Relaxed point defects in SrTaO3 (I4/mcm)

Each is one defect in a periodic cell, named by the atoms that it adds and removes. Nearby atoms may have rearranged, and its site needn't be the most stable one. Unless it was free, the lattice is the bulk crystal's, which may come from another functional.

One O vacancy (O35Sr12Ta12), relaxed in r2SCAN:
59
Lattice="2.8444 -8.5331 -4.039 8.5331 -2.8444 4.039 -2.8444 -8.5331 4.039" pbc="T T T"
Ta 2.848 -8.531 -3.403
Sr 2.835 -11.491 -2.02
Ta 2.836 -8.532 -0.633
O 1.521 -10.066 -0.157
O 4.371 -9.869 -0.162
O 4.169 -12.717 -0.056
O 1.308 -7.208 -0.111
O 4.172 -6.994 -0.11
Ta 2.844 -14.238 0.021
O 1.334 -12.891 0.022
Ta 5.677 -11.388 -0.035
O 7.203 -10.044 -0.003
Ta 8.545 -8.519 0.034
O 7.014 -7.208 -0.017
O 1.519 -4.367 0.005
Ta 2.853 -2.829 0.021
O 7.01 -12.893 0.064
O 1.528 -15.739 0.154
O 1.323 -1.544 0.171
Sr 2.839 -11.228 1.908
Sr 5.567 -8.527 1.909
Sr 2.837 -5.834 1.918
Sr 2.95 -17.072 2.019
O 5.779 -17.065 2.039
O 8.466 -14.336 2.018
Sr 5.695 -14.223 2.038
Sr -0.002 -14.102 2.023
O 2.947 -14.148 2.021
Sr 8.424 -11.352 2.009
O 5.566 -11.339 2
O -0.018 -11.243 2.017
Sr -0.004 -8.529 2.016
O 8.465 -8.475 2.027
O -0.023 -5.799 2.021
O 5.663 -5.667 2.019
O 2.962 -2.944 2.011
O 2.865 -8.569 2.072
Sr 8.533 -5.538 2.145
Sr 5.795 -2.853 2.114
O 7.197 -12.691 3.949
Ta 2.842 -14.208 4.02
Ta 8.537 -14.208 4.018
O 1.519 -12.685 3.97
O 6.987 -9.851 3.989
Ta 2.858 -8.535 4.023
Ta 8.521 -8.547 4.017
O 4.373 -7.215 4
O 7.223 -7.008 4.048
O 7.018 -15.531 4.101
O 4.376 -12.91 4.085
Ta 5.676 -11.379 4.054
O 4.154 -10.071 4.078
O 1.323 -9.84 4.073
O 1.541 -7.019 4.07
Ta 5.688 -5.699 4.058
O 7 -4.177 4.146
O 7.204 -18.38 4.158
O 5.738 -11.382 6.004
Sr 5.694 -8.695 6.158
